Relaxed structures: Pnma BaCu2Se2(001) on F-43m CdTe(110)

3 cells of BaCu2Se2(001) on 4 of CdTe(110), with [100] along [1-10]; the film is strained by +4.2% and −2.9% in the plane and −0.1% along its normal. The learned potential PET-MAD placed the film on the substrate, for up to three pairs of terminations. DFT then relaxed up to 6 Å on each side of the interface, with the rest of the substrate held and the rest of the film rigid, and the same atoms of each slab alone.

The interface (30 Ba, 40 Cd, 60 Cu, 60 Se and 40 Te atoms), relaxed in r2SCAN+rVV10:
230
Lattice="9.2304 0 0 0 13.0538 0 0 0 64" pbc="T T F"
Te 4.613 5.041 7.72
Te 9.228 5.041 7.72
Te 4.613 11.568 7.72
Te 9.228 11.568 7.72
Cd 2.304 3.733 8.526
Cd 6.919 3.733 8.526
Cd 2.304 10.26 8.526
Cd 6.919 10.26 8.526
Cd 4.614 6.459 10.14
Cd 9.229 6.459 10.14
Cd 4.614 12.986 10.14
Cd 9.229 12.986 10.14
Te 2.305 1.579 10.268
Te 6.92 1.579 10.268
Te 2.305 8.106 10.268
Te 6.92 8.106 10.268
Cd 2.308 3.264 12.53
Cd 6.923 3.264 12.53
Te 0 4.895 12.53
Te 4.615 4.895 12.53
Cd 2.308 9.79 12.53
Cd 6.923 9.79 12.53
Te 0 11.422 12.53
Te 4.615 11.422 12.53
Cd 0 0 14.838
Cd 4.615 0 14.838
Te 2.308 1.632 14.838
Te 6.923 1.632 14.838
Cd 0 6.527 14.838
Cd 4.615 6.527 14.838
Te 2.308 8.159 14.838
Te 6.923 8.159 14.838
Cd 2.308 3.264 17.146
Cd 6.923 3.264 17.146
Te 0 4.895 17.146
Te 4.615 4.895 17.146
Cd 2.308 9.79 17.146
Cd 6.923 9.79 17.146
Te 0 11.422 17.146
Te 4.615 11.422 17.146
Cd 0 0 19.453
Cd 4.615 0 19.453
Te 2.308 1.632 19.453
Te 6.923 1.632 19.453
Cd 0 6.527 19.453
Cd 4.615 6.527 19.453
Te 2.308 8.159 19.453
Te 6.923 8.159 19.453
Cd 2.308 3.264 21.761
Cd 6.923 3.264 21.761
Te 0 4.895 21.761
Te 4.615 4.895 21.761
Cd 2.308 9.79 21.761
Cd 6.923 9.79 21.761
Te 0 11.422 21.761
Te 4.615 11.422 21.761
Cd 0 0 24.069
Cd 4.615 0 24.069
Te 2.308 1.632 24.069
Te 6.923 1.632 24.069
Cd 0 6.527 24.069
Cd 4.615 6.527 24.069
Te 2.308 8.159 24.069
Te 6.923 8.159 24.069
Cd 2.469 3.526 26.121
Te 9.149 4.686 26.199
Cd 6.838 3.145 26.391
Cd 6.881 9.735 26.425
Cd 2.316 10.051 26.354
Te 4.783 4.996 26.491
Te 4.692 11.532 26.506
Te 9.125 11.507 26.473
Te 2.138 7.596 27.67
Te 2.428 1.871 28.325
Cd 0.061 0.433 28.485
Cd 8.96 6.276 28.475
Te 6.802 8.039 28.812
Cd 4.47 0.073 28.914
Cd 4.409 6.608 28.913
Te 6.818 1.904 29.148
Cu 1.935 6.931 30.135
Cu 2.271 3.311 30.38
Se 0.494 4.784 30.629
Cu 7.567 3.788 30.826
Cu 2.213 10.553 30.898
Cu 7.765 0.297 31.005
Se 0.683 8.845 30.999
Se 0.819 12.731 30.966
Cu 7.504 8.765 31.069
Se 4.246 11.551 31.053
Cu 6.097 2.07 31.746
Se 3.803 6.508 31.707
Se 3.702 2.268 31.942
Cu 6.201 6.624 32.003
Cu 6.264 10.921 32.034
Cu 2.885 0.029 32.387
Cu 2.651 8.504 32.396
Cu 3.075 4.439 32.611
Ba 0.318 2.244 33.094
Se 6.77 4.459 33.065
Se 6.737 0.076 33.179
Ba 0.114 6.574 33.227
Se 6.602 8.809 33.217
Ba 0.065 10.902 33.325
Ba 4.676 11.007 34.812
Se 2.148 0.044 34.86
Ba 4.781 2.275 34.871
Se 2.12 4.454 34.901
Ba 4.706 6.611 34.87
Se 2.165 8.782 34.859
Cu 7.465 0.097 35.483
Cu 7.465 4.449 35.483
Cu 7.465 8.8 35.483
Cu 1.584 2.257 36.24
Se 8.353 2.269 36.245
Cu 1.584 6.609 36.24
Se 8.353 6.62 36.245
Cu 1.584 10.96 36.24
Se 8.353 10.972 36.245
Cu 3.041 0.113 37.166
Se 5.502 0.106 37.161
Cu 3.041 4.464 37.166
Se 5.502 4.458 37.161
Cu 3.041 8.816 37.166
Se 5.502 8.809 37.161
Cu 6.39 2.274 37.926
Cu 6.39 6.625 37.926
Cu 6.39 10.977 37.926
Se 2.506 2.266 38.507
Se 2.506 6.618 38.507
Se 2.506 10.969 38.507
Ba 9.114 0.083 38.572
Ba 9.114 4.434 38.572
Ba 9.114 8.786 38.572
Ba 4.498 0.086 40.205
Ba 4.498 4.437 40.205
Ba 4.498 8.789 40.205
Se 7.125 2.263 40.269
Se 7.125 6.615 40.269
Se 7.125 10.966 40.269
Cu 1.774 2.278 40.851
Cu 1.774 6.629 40.851
Cu 1.774 10.98 40.851
Se 0.885 0.108 41.616
Cu 7.655 0.112 41.61
Se 0.885 4.459 41.616
Cu 7.655 4.463 41.61
Se 0.885 8.811 41.616
Cu 7.655 8.814 41.61
Se 3.738 2.269 42.529
Cu 6.201 2.264 42.535
Se 3.738 6.62 42.529
Cu 6.201 6.615 42.535
Se 3.738 10.972 42.529
Cu 6.201 10.966 42.535
Cu 2.852 0.099 43.294
Cu 2.852 4.45 43.294
Cu 2.852 8.801 43.294
Se 6.732 0.11 43.874
Ba 0.128 2.291 43.941
Se 6.732 4.461 43.874
Ba 0.128 6.642 43.941
Se 6.732 8.812 43.874
Ba 0.128 10.993 43.941
Se 2.118 0.108 45.641
Ba 4.743 2.287 45.574
Se 2.118 4.46 45.641
Ba 4.743 6.639 45.574
Se 2.118 8.811 45.641
Ba 4.743 10.99 45.574
Cu 7.465 0.097 46.221
Cu 7.465 4.449 46.221
Cu 7.465 8.8 46.221
Cu 1.584 2.257 46.979
Se 8.353 2.269 46.984
Cu 1.584 6.609 46.979
Se 8.353 6.62 46.984
Cu 1.584 10.96 46.979
Se 8.353 10.972 46.984
Cu 3.041 0.113 47.904
Se 5.502 0.106 47.9
Cu 3.041 4.464 47.904
Se 5.502 4.458 47.9
Cu 3.041 8.816 47.904
Se 5.502 8.809 47.9
Cu 6.39 2.274 48.664
Cu 6.39 6.625 48.664
Cu 6.39 10.977 48.664
Se 2.506 2.266 49.245
Se 2.506 6.618 49.245
Se 2.506 10.969 49.245
Ba 9.114 0.083 49.31
Ba 9.114 4.434 49.31
Ba 9.114 8.786 49.31
Ba 4.498 0.086 50.944
Ba 4.498 4.437 50.944
Ba 4.498 8.789 50.944
Se 7.125 2.263 51.007
Se 7.125 6.615 51.007
Se 7.125 10.966 51.007
Cu 1.699 2.265 51.543
Cu 1.699 6.617 51.543
Cu 1.699 10.968 51.543
Se 0.855 0.089 52.364
Cu 7.597 0.087 52.379
Se 0.855 4.44 52.364
Cu 7.597 4.439 52.379
Se 0.855 8.791 52.364
Cu 7.597 8.79 52.379
Se 3.763 2.266 53.173
Se 3.763 6.617 53.173
Se 3.763 10.968 53.173
Cu 6.247 2.259 53.296
Cu 6.247 6.61 53.296
Cu 6.247 10.962 53.296
Cu 2.797 0.088 53.981
Cu 2.797 4.439 53.981
Cu 2.797 8.791 53.981
Se 6.807 0.09 54.709
Ba 0.234 2.265 54.748
Se 6.807 4.441 54.709
Ba 0.234 6.616 54.748
Se 6.807 8.792 54.709
Ba 0.234 10.967 54.748
Ba 4.518 2.265 56.099
Ba 4.518 6.616 56.099
Ba 4.518 10.967 56.099
Se 2.21 0.087 56.303
Se 2.21 4.438 56.303
Se 2.21 8.789 56.303

The strained slab of Pnma BaCu2Se2(001) alone (30 Ba, 60 Cu and 60 Se atoms), relaxed in r2SCAN+rVV10:
150
Lattice="9.2304 0 0 0 13.0538 0 0 0 40.32" pbc="T T F"
Se 0.33 4.582 6.829
Se 0.784 8.461 7.646
Cu 1.924 6.034 7.745
Cu 1.68 10.656 7.722
Se 0.701 12.833 7.705
Cu 2.05 3.505 7.83
Cu 7.989 4.629 8.42
Cu 7.942 8.694 8.513
Cu 7.881 12.768 8.599
Se 3.856 6.677 8.93
Se 3.891 11.003 8.879
Cu 2.741 0.015 8.997
Se 3.605 2.248 8.969
Cu 2.878 8.864 8.977
Cu 6.272 6.603 9.252
Cu 6.241 10.937 9.265
Cu 5.974 2.368 9.382
Cu 3.06 4.572 9.779
Ba 0.294 2.136 10.296
Se 6.791 4.434 10.336
Se 6.587 0.19 10.389
Ba 0.324 6.642 10.441
Se 6.677 8.794 10.389
Ba 0.322 10.873 10.48
Ba 4.618 2.242 12.149
Se 2.125 4.428 12.089
Ba 4.687 6.646 12.099
Ba 4.629 10.983 12.052
Se 2.102 0.067 12.153
Se 2.147 8.762 12.152
Cu 7.455 0.088 12.693
Cu 7.455 4.44 12.693
Cu 7.455 8.791 12.693
Cu 1.574 2.248 13.45
Cu 1.574 6.6 13.45
Cu 1.574 10.951 13.45
Se 8.343 2.26 13.455
Se 8.343 6.611 13.455
Se 8.343 10.963 13.455
Cu 3.031 0.104 14.375
Se 5.492 0.098 14.371
Se 5.492 4.449 14.371
Cu 3.031 4.455 14.375
Cu 3.031 8.807 14.375
Se 5.492 8.8 14.371
Cu 6.38 2.265 15.136
Cu 6.38 6.617 15.136
Cu 6.38 10.968 15.136
Se 2.496 2.257 15.716
Se 2.496 6.609 15.716
Se 2.496 10.96 15.716
Ba 9.104 0.074 15.781
Ba 9.104 4.426 15.781
Ba 9.104 8.777 15.781
Ba 4.488 0.077 17.415
Ba 4.488 4.429 17.415
Ba 4.488 8.78 17.415
Se 7.115 2.255 17.479
Se 7.115 6.606 17.479
Se 7.115 10.957 17.479
Cu 1.764 2.269 18.061
Cu 1.764 6.62 18.061
Cu 1.764 10.972 18.061
Se 0.875 0.099 18.826
Cu 7.645 0.103 18.82
Se 0.875 4.45 18.826
Cu 7.645 4.454 18.82
Se 0.875 8.802 18.826
Cu 7.645 8.805 18.82
Se 3.728 2.26 19.739
Cu 6.191 2.255 19.745
Se 3.728 6.612 19.739
Cu 6.191 6.606 19.745
Se 3.728 10.963 19.739
Cu 6.191 10.958 19.745
Cu 2.842 0.09 20.503
Cu 2.842 4.441 20.503
Cu 2.842 8.792 20.503
Se 6.721 0.101 21.084
Se 6.721 4.452 21.084
Se 6.721 8.804 21.084
Ba 0.118 2.282 21.151
Ba 0.118 6.633 21.151
Ba 0.118 10.984 21.151
Ba 4.733 2.279 22.783
Ba 4.733 6.63 22.783
Ba 4.733 10.981 22.783
Se 2.108 0.1 22.851
Se 2.108 4.451 22.851
Se 2.108 8.802 22.851
Cu 7.455 0.088 23.431
Cu 7.455 4.44 23.431
Cu 7.455 8.791 23.431
Cu 1.574 2.248 24.188
Se 8.343 2.26 24.193
Cu 1.574 6.6 24.188
Se 8.343 6.611 24.193
Cu 1.574 10.951 24.188
Se 8.343 10.963 24.193
Cu 3.031 0.104 25.114
Se 5.492 0.098 25.109
Se 5.492 4.449 25.109
Cu 3.031 4.455 25.114
Cu 3.031 8.807 25.114
Se 5.492 8.8 25.109
Cu 6.38 2.265 25.874
Cu 6.38 6.617 25.874
Cu 6.38 10.968 25.874
Ba 9.104 0.074 26.52
Se 2.496 2.257 26.454
Ba 9.104 4.426 26.52
Se 2.496 6.609 26.454
Ba 9.104 8.777 26.52
Se 2.496 10.96 26.454
Ba 4.488 0.077 28.153
Se 7.115 2.255 28.217
Ba 4.488 4.429 28.153
Se 7.115 6.606 28.217
Ba 4.488 8.78 28.153
Se 7.115 10.957 28.217
Cu 1.689 2.257 28.752
Cu 1.689 6.608 28.752
Cu 1.689 10.959 28.752
Se 0.845 0.08 29.574
Cu 7.587 0.078 29.589
Se 0.845 4.431 29.574
Cu 7.587 4.43 29.589
Se 0.845 8.783 29.574
Cu 7.587 8.781 29.589
Se 3.753 2.257 30.383
Se 3.753 6.608 30.383
Se 3.753 10.959 30.383
Cu 6.237 2.25 30.506
Cu 6.237 6.601 30.506
Cu 6.237 10.953 30.506
Cu 2.787 0.079 31.191
Cu 2.787 4.431 31.191
Cu 2.787 8.782 31.191
Se 6.797 0.081 31.919
Se 6.797 4.432 31.919
Se 6.797 8.784 31.919
Ba 0.224 2.256 31.958
Ba 0.224 6.607 31.958
Ba 0.224 10.959 31.958
Ba 4.508 2.256 33.309
Ba 4.508 6.607 33.309
Ba 4.508 10.958 33.309
Se 2.2 0.078 33.513
Se 2.2 4.429 33.513
Se 2.2 8.781 33.513

The interface (30 Ba, 40 Cd, 60 Cu, 60 Se and 40 Te atoms), relaxed in r2SCAN+rVV10:
230
Lattice="9.2304 0 0 0 13.0538 0 0 0 64" pbc="T T F"
Te 4.613 5.041 7.456
Te 9.228 5.041 7.456
Te 4.613 11.568 7.456
Te 9.228 11.568 7.456
Cd 2.304 3.733 8.262
Cd 6.919 3.733 8.262
Cd 2.304 10.26 8.262
Cd 6.919 10.26 8.262
Cd 4.614 6.459 9.876
Cd 9.229 6.459 9.876
Cd 4.614 12.986 9.876
Cd 9.229 12.986 9.876
Te 2.305 1.579 10.004
Te 6.92 1.579 10.004
Te 2.305 8.106 10.004
Te 6.92 8.106 10.004
Cd 2.308 3.264 12.267
Cd 6.923 3.264 12.267
Te 0 4.895 12.267
Te 4.615 4.895 12.267
Cd 2.308 9.79 12.267
Cd 6.923 9.79 12.267
Te 0 11.422 12.267
Te 4.615 11.422 12.267
Cd 0 0 14.574
Cd 4.615 0 14.574
Te 2.308 1.632 14.574
Te 6.923 1.632 14.574
Cd 0 6.527 14.574
Cd 4.615 6.527 14.574
Te 2.308 8.159 14.574
Te 6.923 8.159 14.574
Cd 2.308 3.264 16.882
Cd 6.923 3.264 16.882
Te 0 4.895 16.882
Te 4.615 4.895 16.882
Cd 2.308 9.79 16.882
Cd 6.923 9.79 16.882
Te 0 11.422 16.882
Te 4.615 11.422 16.882
Cd 0 0 19.189
Cd 4.615 0 19.189
Te 2.308 1.632 19.189
Te 6.923 1.632 19.189
Cd 0 6.527 19.189
Cd 4.615 6.527 19.189
Te 2.308 8.159 19.189
Te 6.923 8.159 19.189
Cd 2.308 3.264 21.497
Cd 6.923 3.264 21.497
Te 0 4.895 21.497
Te 4.615 4.895 21.497
Cd 2.308 9.79 21.497
Cd 6.923 9.79 21.497
Te 0 11.422 21.497
Te 4.615 11.422 21.497
Cd 0 0 23.805
Cd 4.615 0 23.805
Te 2.308 1.632 23.805
Te 6.923 1.632 23.805
Cd 0 6.527 23.805
Cd 4.615 6.527 23.805
Te 2.308 8.159 23.805
Te 6.923 8.159 23.805
Te 4.679 11.249 25.916
Cd 2.218 9.931 25.968
Cd 2.249 3.288 26.138
Te 4.646 4.848 26.098
Cd 7.05 9.724 26.149
Cd 6.971 3.148 26.231
Te 9.178 4.942 26.179
Te 9.197 11.529 26.167
Cd 4.729 0.302 27.632
Cd 4.586 6.951 27.886
Cd 9.101 6.882 28.206
Te 2.276 8.406 28.313
Te 2.53 1.694 28.402
Cd 0.196 0.111 28.546
Te 6.956 1.558 28.571
Te 6.769 8.458 28.662
Cu 1.958 9.794 30.463
Se 0.09 11.298 30.577
Se 0.285 2.697 30.81
Cu 2.778 2.684 30.817
Se 0.279 6.781 30.851
Cu 2.774 6.971 30.861
Cu 9.211 0.464 31.535
Cu 9.07 9.036 31.551
Se 3.718 4.838 31.707
Cu 9.035 4.711 31.821
Se 3.667 0.572 31.925
Se 3.68 9.059 31.933
Ba 6.208 2.629 31.981
Ba 6.223 6.98 32.034
Ba 6.112 11.375 31.966
Ba 1.7 11.38 33.579
Se 8.147 0.441 33.758
Ba 1.614 2.624 33.764
Ba 1.576 6.981 33.809
Se 8.12 9.207 33.752
Se 7.993 4.832 33.911
Cu 4.294 4.834 34.109
Cu 4.295 0.502 34.232
Cu 4.223 9.19 34.294
Se 5.153 11.361 35.044
Cu 7.591 2.572 35.102
Se 5.12 2.684 35.067
Se 5.11 7.003 35.054
Cu 7.587 7.069 35.108
Cu 7.648 11.373 35.051
Se 2.296 0.465 36.015
Cu 9.065 0.458 36.02
Se 2.296 4.816 36.015
Cu 9.065 4.809 36.02
Se 2.296 9.167 36.015
Cu 9.065 9.161 36.02
Cu 3.185 2.648 36.78
Cu 3.185 7 36.78
Cu 3.185 11.351 36.78
Ba 5.908 0.488 37.425
Se 8.531 2.656 37.36
Ba 5.908 4.839 37.425
Se 8.531 7.007 37.36
Ba 5.908 9.191 37.425
Se 8.531 11.359 37.36
Ba 1.292 0.485 39.059
Se 3.919 2.659 39.123
Ba 1.292 4.836 39.059
Se 3.919 7.01 39.123
Ba 1.292 9.188 39.059
Se 3.919 11.362 39.123
Cu 7.798 2.645 39.705
Cu 7.798 6.996 39.705
Cu 7.798 11.347 39.705
Cu 4.449 0.46 40.464
Se 6.91 0.463 40.47
Cu 4.449 4.811 40.464
Se 6.91 4.815 40.47
Cu 4.449 9.162 40.464
Se 6.91 9.166 40.47
Se 0.533 2.653 41.383
Cu 2.995 2.659 41.389
Se 0.533 7.005 41.383
Cu 2.995 7.01 41.389
Se 0.533 11.356 41.383
Cu 2.995 11.361 41.389
Cu 8.877 0.473 42.148
Cu 8.877 4.824 42.148
Cu 8.877 9.175 42.148
Se 3.526 0.461 42.728
Se 3.526 4.813 42.728
Se 3.526 9.164 42.728
Ba 6.152 2.632 42.795
Ba 6.152 6.983 42.795
Ba 6.152 11.334 42.795
Ba 1.537 2.635 44.428
Ba 1.537 6.986 44.428
Ba 1.537 11.338 44.428
Se 8.142 0.463 44.495
Se 8.142 4.814 44.495
Se 8.142 9.165 44.495
Cu 4.26 0.474 45.075
Cu 4.26 4.825 45.075
Cu 4.26 9.177 45.075
Se 5.147 2.654 45.838
Cu 7.608 2.665 45.833
Se 5.147 7.005 45.838
Cu 7.608 7.016 45.833
Se 5.147 11.356 45.838
Cu 7.608 11.368 45.833
Se 2.296 0.465 46.754
Cu 9.065 0.458 46.758
Se 2.296 4.816 46.754
Cu 9.065 4.809 46.758
Se 2.296 9.167 46.754
Cu 9.065 9.161 46.758
Cu 3.185 2.648 47.518
Cu 3.185 7 47.518
Cu 3.185 11.351 47.518
Se 8.531 2.656 48.099
Se 8.531 7.007 48.099
Se 8.531 11.359 48.099
Ba 5.908 0.488 48.164
Ba 5.908 4.839 48.164
Ba 5.908 9.191 48.164
Ba 1.292 0.485 49.798
Ba 1.292 4.836 49.798
Ba 1.292 9.188 49.798
Se 3.919 2.659 49.861
Se 3.919 7.01 49.861
Se 3.919 11.362 49.861
Cu 7.798 2.645 50.444
Cu 7.798 6.996 50.444
Cu 7.798 11.347 50.444
Cu 4.449 0.46 51.202
Se 6.91 0.463 51.208
Cu 4.449 4.811 51.202
Se 6.91 4.815 51.208
Cu 4.449 9.162 51.202
Se 6.91 9.166 51.208
Cu 2.96 2.646 52.117
Cu 2.96 6.997 52.117
Cu 2.96 11.348 52.117
Se 0.501 2.65 52.156
Se 0.501 7.002 52.156
Se 0.501 11.353 52.156
Cu 8.857 0.475 53.017
Cu 8.857 4.826 53.017
Cu 8.857 9.177 53.017
Se 3.515 0.477 53.433
Ba 6.109 2.643 53.409
Se 3.515 4.829 53.433
Ba 6.109 6.994 53.409
Se 3.515 9.18 53.433
Ba 6.109 11.345 53.409
Ba 1.662 2.653 55.169
Ba 1.662 7.004 55.169
Ba 1.662 11.356 55.169
Se 8.336 0.479 55.395
Se 8.336 4.83 55.395
Se 8.336 9.181 55.395
Cu 4.606 0.466 55.668
Cu 4.606 4.817 55.668
Cu 4.606 9.168 55.668
Cu 7.331 2.659 56.114
Cu 7.331 7.011 56.114
Cu 7.331 11.362 56.114
Se 4.954 2.644 56.575
Se 4.954 6.995 56.575
Se 4.954 11.346 56.575

The strained slab of Pnma BaCu2Se2(001) alone (30 Ba, 60 Cu and 60 Se atoms), relaxed in r2SCAN+rVV10:
150
Lattice="9.2304 0 0 0 13.0538 0 0 0 40.32" pbc="T T F"
Se 0.36 2.607 7.222
Se 0.295 6.939 7.228
Se 0.05 11.259 7.154
Cu 1.998 10.066 7.477
Cu 2.732 2.637 7.712
Cu 2.654 6.791 7.676
Cu 0.004 0.427 8.062
Cu 9.216 4.763 8.112
Cu 9.072 9.076 8.176
Se 3.761 4.771 8.398
Se 3.764 8.945 8.408
Se 3.74 0.558 8.496
Ba 6.276 2.62 8.649
Ba 6.324 6.913 8.639
Ba 6.174 11.358 8.637
Ba 1.627 11.41 10.263
Se 8.169 0.438 10.363
Ba 1.527 2.635 10.393
Se 8.155 4.8 10.39
Ba 1.491 6.998 10.403
Se 8.098 9.174 10.408
Cu 4.302 0.523 10.825
Cu 4.27 4.82 10.78
Cu 4.235 9.161 10.82
Se 5.132 6.992 11.641
Se 5.125 11.35 11.643
Cu 7.619 2.618 11.71
Se 5.162 2.679 11.681
Cu 7.591 6.99 11.719
Cu 7.619 11.367 11.685
Se 2.312 0.471 12.611
Cu 9.082 0.465 12.616
Se 2.312 4.822 12.611
Cu 9.082 4.816 12.616
Se 2.312 9.174 12.611
Cu 9.082 9.167 12.616
Cu 3.201 2.655 13.376
Cu 3.201 7.006 13.376
Cu 3.201 11.357 13.376
Ba 5.924 0.494 14.022
Se 8.547 2.663 13.957
Ba 5.924 4.846 14.022
Se 8.547 7.014 13.957
Ba 5.924 9.197 14.022
Se 8.547 11.365 13.957
Ba 1.309 0.492 15.655
Se 3.935 2.666 15.719
Ba 1.309 4.843 15.655
Se 3.935 7.017 15.719
Ba 1.309 9.194 15.655
Se 3.935 11.368 15.719
Cu 7.815 2.651 16.302
Cu 7.815 7.002 16.302
Cu 7.815 11.354 16.302
Cu 4.466 0.466 17.06
Se 6.927 0.47 17.066
Cu 4.466 4.817 17.06
Se 6.927 4.821 17.066
Cu 4.466 9.169 17.06
Se 6.927 9.172 17.066
Se 0.549 2.66 17.98
Cu 3.012 2.665 17.985
Se 0.549 7.011 17.98
Cu 3.012 7.016 17.985
Se 0.549 11.362 17.98
Cu 3.012 11.368 17.985
Cu 8.893 0.479 18.744
Cu 8.893 4.83 18.744
Cu 8.893 9.182 18.744
Se 3.542 0.468 19.324
Se 3.542 4.819 19.324
Se 3.542 9.17 19.324
Ba 6.169 2.638 19.391
Ba 6.169 6.99 19.391
Ba 6.169 11.341 19.391
Ba 1.554 2.642 21.024
Ba 1.554 6.993 21.024
Ba 1.554 11.344 21.024
Se 8.159 0.469 21.091
Se 8.159 4.82 21.091
Se 8.159 9.172 21.091
Cu 4.276 0.48 21.672
Cu 4.276 4.832 21.672
Cu 4.276 9.183 21.672
Se 5.163 2.66 22.434
Cu 7.625 2.671 22.429
Se 5.163 7.011 22.434
Cu 7.625 7.023 22.429
Se 5.163 11.362 22.434
Cu 7.625 11.374 22.429
Se 2.312 0.471 23.35
Se 2.312 4.822 23.35
Se 2.312 9.174 23.35
Cu 9.082 0.465 23.355
Cu 9.082 4.816 23.355
Cu 9.082 9.167 23.355
Cu 3.201 2.655 24.114
Cu 3.201 7.006 24.114
Cu 3.201 11.357 24.114
Se 8.547 2.663 24.695
Se 8.547 7.014 24.695
Se 8.547 11.365 24.695
Ba 5.924 0.494 24.76
Ba 5.924 4.846 24.76
Ba 5.924 9.197 24.76
Ba 1.309 0.492 26.394
Ba 1.309 4.843 26.394
Ba 1.309 9.194 26.394
Se 3.935 2.666 26.457
Se 3.935 7.017 26.457
Se 3.935 11.368 26.457
Cu 7.815 2.651 27.04
Cu 7.815 7.002 27.04
Cu 7.815 11.354 27.04
Cu 4.466 0.466 27.799
Se 6.927 0.47 27.805
Cu 4.466 4.817 27.799
Se 6.927 4.821 27.805
Cu 4.466 9.169 27.799
Se 6.927 9.172 27.805
Cu 2.977 2.652 28.714
Cu 2.977 7.004 28.714
Cu 2.977 11.355 28.714
Se 0.518 2.657 28.752
Se 0.518 7.008 28.752
Se 0.518 11.359 28.752
Cu 8.873 0.481 29.613
Cu 8.873 4.832 29.613
Cu 8.873 9.184 29.613
Se 3.532 0.484 30.029
Ba 6.125 2.649 30.005
Se 3.532 4.835 30.029
Ba 6.125 7 30.005
Se 3.532 9.186 30.029
Ba 6.125 11.352 30.005
Ba 1.679 2.66 31.766
Ba 1.679 7.011 31.766
Ba 1.679 11.362 31.766
Se 8.353 0.485 31.992
Se 8.353 4.836 31.992
Se 8.353 9.188 31.992
Cu 4.623 0.472 32.264
Cu 4.623 4.823 32.264
Cu 4.623 9.175 32.264
Cu 7.348 2.666 32.711
Cu 7.348 7.017 32.711
Cu 7.348 11.368 32.711
Se 4.97 2.65 33.171
Se 4.97 7.002 33.171
Se 4.97 11.353 33.171
